Relaxed surfaces of NaNbO3 (P-1)

Miller indices refer to the conventional cell with roughly a = 5.0 Å, b = 8.2 Å, c = 8.9 Å, alpha = 122.2°, beta = 98.8°, gamma = 89.5°. A slab's termination, or an adsorbate's site, needn't be the most stable one. Unless it was free, the lattice is the bulk crystal's, which may come from another functional.

A (01-1) slab (16 Na, 16 Nb and 48 O atoms), relaxed in r2SCAN:
80
Lattice="8.2556 0 0 -1.7262 9.9057 0 0 0 29.6609" pbc="T T F"
Na 3.199 8.289 7.881
O 1.787 4.325 8.13
O 1.074 9.096 8.201
Na 0.333 2.723 8.758
Na -0.579 7.64 8.886
O 4.496 1.301 9.142
O 3.586 6.411 9.117
O 5.579 8.356 9.422
O 6.564 3.363 9.466
Nb 2.296 5.046 9.642
Nb 3.105 0.096 9.717
O 1.688 1.355 9.994
O 0.878 6.319 10.037
Nb 5.33 2.533 10.424
O 3.66 3.747 10.48
Nb 4.484 7.482 10.544
O 2.785 8.699 10.52
O 1.093 3.825 10.872
O 0.197 8.761 10.932
Na 8.234 0.043 11.163
Na -0.844 4.936 11.158
O 6.272 1.168 11.359
O 5.489 6.119 11.354
O 3.676 1.171 11.716
Nb 2.062 2.461 11.727
O 2.909 6.164 11.726
Nb 1.223 7.384 11.744
O 5.65 3.615 12.184
O 4.793 8.589 12.229
Nb 4.266 4.869 12.568
Nb 3.368 9.86 12.568
O 0.918 1.623 12.818
O 0.106 6.526 12.849
O 2.935 3.547 13.116
O 2.074 8.506 13.134
Na 7.086 2.369 13.461
Na 6.269 7.294 13.457
O 5.457 0.776 14.093
O 4.691 5.666 14.089
Na 2.371 1.878 14.798
Na 1.394 6.941 14.863
O 7.33 3.152 15.571
O 6.563 8.042 15.567
Na 5.751 1.524 16.204
Na 4.934 6.449 16.2
O 1.691 0.312 16.527
O 0.83 5.271 16.545
O 3.659 2.293 16.812
O 2.847 7.195 16.843
Nb -0.501 3.949 17.092
Nb -1.329 8.864 17.093
O 7.228 0.229 17.432
O 6.37 5.203 17.477
Nb 2.542 1.434 17.917
O 0.856 2.654 17.934
Nb 1.702 6.357 17.933
O 0.088 7.648 17.945
O 6.532 2.699 18.306
O 5.748 7.65 18.302
Na 4.609 3.883 18.502
Na 3.787 8.776 18.498
O 3.568 0.058 18.729
O 2.672 4.993 18.789
O 0.979 0.119 19.141
Nb 7.537 1.336 19.116
O 0.104 5.072 19.181
Nb 6.69 6.286 19.237
O 2.887 2.499 19.624
O 2.077 7.463 19.666
Nb 0.659 8.722 19.943
Nb 1.469 3.773 20.019
O 6.441 0.462 20.239
O 5.456 5.456 20.195
O 0.179 2.407 20.544
O -0.731 7.517 20.518
Na 4.344 1.178 20.775
Na 3.431 6.095 20.903
O 1.978 4.493 21.531
O 0.964 9.628 21.46
Na 0.566 0.53 21.779

A (-111) slab (16 Na, 16 Nb and 48 O atoms), relaxed in r2SCAN with the first 36 atoms held:
80
Lattice="9.5614 0 0 2.3966 9.4562 0 0 0 27.0997" pbc="T T F"
O 2.925 7.261 10.923
Na 10.187 3.402 11.231
O 7.139 0.48 11.401
Nb 7.552 5.328 11.374
Nb 4.846 7.334 11.633
O 9.252 5.487 11.837
O 6.804 7.061 11.848
Na 0 0 11.872
Na 4.781 0 11.872
O 5.154 2.395 11.896
O 2.706 3.97 11.907
Nb 7.112 2.122 12.111
O 4.819 8.976 12.343
Nb 4.406 4.129 12.37
Na 1.771 6.054 12.513
O 9.033 2.195 12.82
O 6.74 4.315 12.963
O 4.262 6.152 12.978
O 6.803 1.749 14.137
O 11.677 9.369 14.122
O 4.509 3.869 14.279
Na 2.21 0.01 14.586
Nb 9.136 1.936 14.729
O 11.12 6.545 14.756
Nb 6.431 3.942 14.989
O 1.275 2.095 15.193
O 8.389 3.669 15.204
Na 3.981 6.065 15.228
Na 8.762 6.065 15.228
O 4.29 0.578 15.263
O 9.135 8.46 15.252
Nb 11.093 8.187 15.467
Nb 5.991 0.737 15.726
O 6.403 5.584 15.699
Na 3.355 2.663 15.869
O 3.453 8.26 16.176
O 8.851 1.509 7.298
O 6.017 6.829 7.337
O 3.613 8.47 7.62
O 2.785 0.983 7.73
Na 8.476 6.901 7.888
O 5.623 3.881 8.06
Nb 5.808 8.656 8.058
Nb 0.753 1.106 8.24
O 7.55 8.981 8.316
Na 3.255 3.235 8.439
Na 7.966 3.327 8.443
O 10.54 7.303 8.547
O 3.602 5.792 8.606
Nb 5.515 5.507 8.72
Na 7.283 0.067 9.042
Nb 2.682 7.507 9.004
O 1.084 2.685 9.097
O 7.435 5.624 9.443
O 0.022 0.037 9.633
O 5.261 7.886 9.694
O 7.686 3.31 10.75
O 5.227 5.162 10.762
O 8.316 0.903 16.338
O 5.857 2.755 16.35
O 10.678 7.635 17.406
O 3.959 6.027 17.467
O 6.108 0.44 17.657
O 2.897 3.379 18.003
Na 6.259 5.997 18.058
Nb 3.696 8.014 18.096
Nb 8.028 0.557 18.379
O 0.38 0.273 18.494
O 5.399 8.218 18.553
Na 5.576 2.737 18.656
Na 0.727 2.83 18.661
O 8.389 6.54 18.783
Nb 3.228 4.959 18.86
O 7.92 2.184 19.04
Nb 10.131 6.865 19.042
Na 7.463 8.619 19.212
O 10.757 5.082 19.369
O 2.765 7.051 19.48
O 4.692 4.556 19.802
O 9.922 8.691 19.763

A (12-3) slab (16 Na, 16 Nb and 48 O atoms), relaxed in r2SCAN with the first 28 atoms held:
80
Lattice="8.8983 0 0 1.1773 12.3128 0 0 0 25.3906" pbc="T T F"
Na 2.395 7.135 10.998
Nb 8.274 5.898 11.167
Nb 7.865 2.609 11.263
Na 2.04 3.667 11.311
Na 7.078 9.823 11.311
Nb 5.113 4.724 11.359
Nb 4.703 1.436 11.455
Na 1.684 0.198 11.624
O 6.532 1.409 12.12
O 0.371 2.006 12.193
O 4.225 3.117 12.27
O 1.075 5.44 12.346
O 3.92 0.154 12.39
O 7.161 4.176 12.442
O 7.856 6.825 12.949
O 5.045 5.56 13.045
O 2.199 10.847 13.001
O 1.894 7.883 13.12
O 5.748 8.994 13.198
O 8.485 9.592 13.271
Na 4.435 10.802 13.767
Nb 1.416 9.565 13.936
Nb 1.007 6.276 14.032
Na 7.94 1.177 14.08
Na 4.079 7.334 14.08
Nb 7.152 8.391 14.128
Nb 6.743 5.103 14.224
Na 3.724 3.865 14.393
O 2.477 10.032 7.347
O 7.052 3.394 7.397
O 6.523 0.417 7.5
O 4.927 11.829 7.645
O 1.504 1.69 7.694
O 4.41 2.238 7.916
Na 9.163 3.481 8.146
Na 9.995 12.203 8.142
Nb 6.263 2.192 8.373
Nb 2.955 1.087 8.51
Nb 6.821 11.318 8.514
Nb 3.706 10.231 8.617
Na 0.956 8.804 8.743
O 5.71 9.683 8.715
O 8.306 10.453 9.072
Na 5.135 7.436 9.342
O 3.111 11.814 9.491
O 7.902 1.716 9.58
O 3.273 8.776 9.673
O 5.248 0.191 9.902
O 5.831 3.14 10.189
O 9.067 7.151 10.183
O 3.073 1.828 10.279
O 8.734 4.218 10.324
O 3.708 5.38 10.483
O 6.442 6.004 10.561
O 8.576 4.996 14.829
O 2.412 5.62 14.908
O 6.284 6.782 15.066
O 3.046 9.173 15.111
O 5.95 3.849 15.207
O 9.187 7.861 15.201
O 9.77 10.81 15.489
O 2.846 2.224 15.718
O 7.115 9.285 15.81
O 4.185 11.499 15.899
Na 0.984 3.565 16.049
O 6.711 0.547 16.318
Na 5.163 2.197 16.648
O 0.409 1.317 16.675
Nb 2.413 0.77 16.774
Nb 3.164 9.914 16.881
Nb 9.374 11.996 16.876
Nb 8.754 8.809 17.017
Na 5.854 7.52 17.245
Na 6.2 11.11 17.249
O 1.709 8.763 17.474
O 4.615 9.311 17.697
O 2.369 11.484 17.746
O 8.495 10.583 17.891
O 3.642 0.969 18.043
O 7.965 7.607 17.994

A (11-2) slab (24 Na, 24 Nb and 72 O atoms), relaxed in r2SCAN with the first 42 atoms held:
120
Lattice="9.1195 0 0 1.683 17.7169 0 0 0 26.0875" pbc="T T F"
Na 6.202 3.289 11.166
Na 7.043 12.147 11.166
O 1.826 5.747 11.517
O 2.667 14.605 11.517
O 2.788 2.831 11.811
O 3.63 11.689 11.811
Na 9.054 7.253 12.284
O 4.303 8.676 12.297
Na 9.895 16.111 12.284
O 5.145 17.534 12.297
Nb 0.873 4.131 12.5
Nb 1.715 12.989 12.5
Nb 1.745 0.872 12.675
O 4.969 4.742 12.71
Nb 2.587 9.73 12.675
O 5.81 13.6 12.71
O 5.254 1.965 12.962
O 8.567 5.053 13
Na 3.284 6.578 13.044
O 6.096 10.823 12.962
O 9.409 13.912 13
Na 4.126 15.436 13.044
O 0.473 2.332 13.125
O 7.12 8.102 13.088
O 1.314 11.19 13.125
O 7.962 16.96 13.088
Nb 3.981 3.425 13.412
O 1.6 8.413 13.378
Nb 4.823 12.283 13.412
O 2.441 17.272 13.378
Nb 4.853 0.166 13.587
Nb 5.695 9.024 13.587
O 2.265 4.479 13.79
Na 6.634 5.902 13.804
O 3.106 13.338 13.79
Na 7.475 14.761 13.804
O 2.939 1.466 14.276
O 3.78 10.324 14.276
O 4.742 7.408 14.57
O 5.584 16.267 14.57
Na 8.644 1.008 14.922
Na 9.486 9.866 14.922
O 8.862 16.502 7.308
O 7.865 7.556 7.48
Na 5.848 0.637 8.164
O 9.569 5.055 8.273
O 10.415 14.001 8.288
O 1.185 2.295 8.438
Na 6.648 9.368 8.402
O 1.912 11.184 8.408
O 7.957 13.454 8.592
Na 5.627 14.292 8.633
Nb 8.692 15.394 8.67
Na 0.185 0.176 8.859
O 7.611 1.874 8.855
Nb 7.678 6.536 8.929
Na 0.955 8.9 8.91
Nb 9.432 12.195 8.928
Nb 8.64 3.362 8.953
O 2.635 7.178 8.955
O 3.714 15.887 8.973
O 7.146 4.579 9.096
O 8.32 10.803 9.174
O 3.978 1.514 9.291
O 4.722 10.368 9.267
O 2.895 4.247 9.445
O 3.736 13.1 9.415
O 7.091 15.953 9.363
Nb 1.701 5.817 9.591
Nb 2.546 14.704 9.62
O 6.344 7.409 9.746
Nb 2.527 2.426 9.794
Nb 3.298 11.252 9.812
O 10.056 15.962 9.927
O 9.176 7.012 10.021
Na 4.314 8.113 10.093
Na 5.286 17.112 10.097
O 10.166 12.55 10.618
O 9.397 3.545 10.658
O 1.499 0.848 10.792
O 2.288 9.761 10.768
O 4.28 3.394 15.32
O 5.069 12.307 15.295
O 6.291 9.61 15.43
O 5.522 0.605 15.469
Na 2.254 5.042 15.995
Na 2.965 13.76 15.991
O 6.512 6.143 16.067
O 7.315 14.91 16.161
Nb 3.271 1.903 16.276
O 9.344 5.746 16.342
Nb 4.041 10.729 16.294
Nb 4.867 7.338 16.497
Nb 5.705 16.167 16.467
O 3.674 8.908 16.642
O 2.832 0.055 16.672
O 10.28 14.919 16.725
O 1.846 2.787 16.82
O 2.591 11.641 16.796
O 7.367 2.352 16.913
O 8.542 8.576 16.992
O 3.934 5.977 17.133
Nb 7.048 9.793 17.135
O 4.537 14.985 17.115
Nb 6.256 0.96 17.159
Na 5.614 4.255 17.178
Nb 8.009 6.619 17.159
O 8.076 11.281 17.233
Na 6.384 12.979 17.229
Nb 8.678 15.478 17.417
Na 2.624 16.58 17.455
O 9.413 17.418 17.495
O 5.383 10.86 17.65
O 4.656 1.971 17.679
Na 9.039 3.787 17.686
O 6.118 8.1 17.815
O 6.956 16.871 17.799
Na 9.839 12.518 17.923
O 7.822 5.599 18.608
O 8.509 14.37 18.78

A (13-4) slab (20 Na, 20 Nb and 60 O atoms), relaxed in r2SCAN with the first 41 atoms held:
100
Lattice="8.8983 0 0 3.217 16.2179 0 0 0 26.5563" pbc="T T F"
Na 0 0 11.176
Nb 9.043 15.168 11.309
O 9.058 7.363 11.615
Nb 5.881 14.044 11.699
O 7.933 1.924 11.893
O 3.708 5.571 12.125
O 6.445 6.173 12.096
Na 2.862 12.854 12.076
O 5.122 0.695 12.204
O 8.753 4.464 12.239
Na 7.078 10.152 12.227
O 5.402 15.84 12.215
O 5.816 3.391 12.25
O 10.447 14.732 12.329
Na 2.395 7.45 12.377
O 7.71 14.131 12.358
O 3.005 2.162 12.561
Nb 8.274 6.26 12.755
O 5.097 12.941 12.839
Nb 5.113 5.136 13.145
Na 2.04 4.086 13.278
Nb 7.865 3.036 13.411
O 11.097 11.449 13.717
Nb 4.703 1.912 13.801
O 9.973 6.01 13.995
Na 1.684 0.722 14.179
O 5.748 9.657 14.228
O 8.485 10.259 14.198
O 4.225 3.708 14.318
O 7.161 4.781 14.306
O 1.894 8.549 14.341
Na 9.117 14.238 14.329
O 9.27 2.6 14.431
O 7.856 7.477 14.353
O 6.532 1.999 14.461
Na 4.435 11.536 14.48
O 5.045 6.248 14.664
O 3.92 0.809 14.941
Nb 10.314 10.345 14.858
Nb 7.152 9.222 15.247
Na 4.079 8.172 15.381
O 8.122 15.407 7.453
O 7.685 12.35 7.92
O 11.571 13.669 7.94
Na 3.532 0.975 8.084
O 5.584 14.257 8.086
Na 10.303 15.484 8.147
O 4.911 11.517 8.241
O 2.448 9.694 8.258
Nb 7.436 14.199 8.56
Na 9.984 11.925 8.719
Nb 4.113 13.198 8.859
Nb 6.803 11.13 9.187
O 7.081 3.16 9.476
Nb 3.69 10.087 9.469
O 5.702 9.568 9.645
O 9.059 13.968 9.785
Na 9.842 8.712 9.936
O 8.301 10.4 9.871
O 1.685 1.461 10.001
O 4.424 2.003 9.96
O 6.706 0.334 10.131
O 3.105 11.799 10.073
O 6.981 15.478 10.132
Na 9.196 3.284 10.32
O 6.43 12.578 10.32
O 4.237 14.222 10.47
Nb 6.247 2.181 10.666
O 3.27 8.833 10.746
Na 5.12 7.435 10.752
Nb 3.074 1.045 11.064
Nb 9.927 7.114 15.57
O 4.017 15.571 15.738
Na 7.842 0.759 15.94
Nb 6.764 6.005 15.936
O 3.056 10.182 16.074
O 9.791 11.876 16.151
Na 3.802 4.869 16.333
O 2.522 6.694 16.419
O 6.281 7.828 16.442
O 9.208 8.912 16.402
O 4.201 12.614 16.443
O 8.584 6.064 16.522
O 7.925 14.033 16.563
O 7.133 10.423 16.73
Na 6.355 15.673 16.689
O 10.5 14.869 16.876
Nb 3.599 14.316 17.043
O 5.916 4.972 17.066
Nb 9.387 13.272 17.318
Nb 3.172 11.207 17.689
Na 6.207 12.423 17.835
Nb 8.751 10.158 18.012
O 4.838 14.74 18.247
O 11.286 12.921 18.256
Na 5.842 8.846 18.509
O 10.607 10.211 18.48
O 4.628 10.743 18.583
O 8.494 12.079 18.552
O 7.951 9.179 19.196
